Relaxed structures from a DFT study of gaseous PbF2; name: lead difluoride

They can include metastable forms and fragments. An ion may have rearranged or come apart. Learned potentials proposed many of the starting structures.

The neutral form of PbF2 (2 F and 1 Pb atoms, singlet), relaxed in ωB97X-D3(BJ):
3
pbc="F F F"
Pb 0.391 0.761 0.313
F -1.458 -0.045 0.608
F 1.067 -0.716 -0.92

The cation of PbF2 (2 F and 1 Pb atoms, charge +1, doublet), relaxed in ωB97X-D3(BJ):
3
pbc="F F F"
Pb 0.241 0.479 0.185
F -1.625 0.159 0.829
F 1.385 -0.638 -1.015

The anion of PbF2 (2 F and 1 Pb atoms, charge -1, doublet), relaxed in ωB97X-D3(BJ):
3
pbc="F F F"
Pb 0.469 0.776 0.263
F -1.504 0.086 0.732
F 1.035 -0.862 -0.995
